Relaxed crystal structures

WAl2 (P6422), relaxed in r2SCAN:
{"group": "P6_422", "cell": {"a": 4.834, "c": 6.757}, "sites": [["W", "3c", 0.5, 0, 0], ["Al", "6i", 0.1685, 0.337, 0]]}

OsAl2 (P6422), no spin, relaxed in r2SCAN:
{"group": "P6_422", "cell": {"a": 4.651, "c": 6.656}, "sites": [["Os", "3c", 0.5, 0, 0], ["Al", "6i", 0.1681, 0.3362, 0]]}
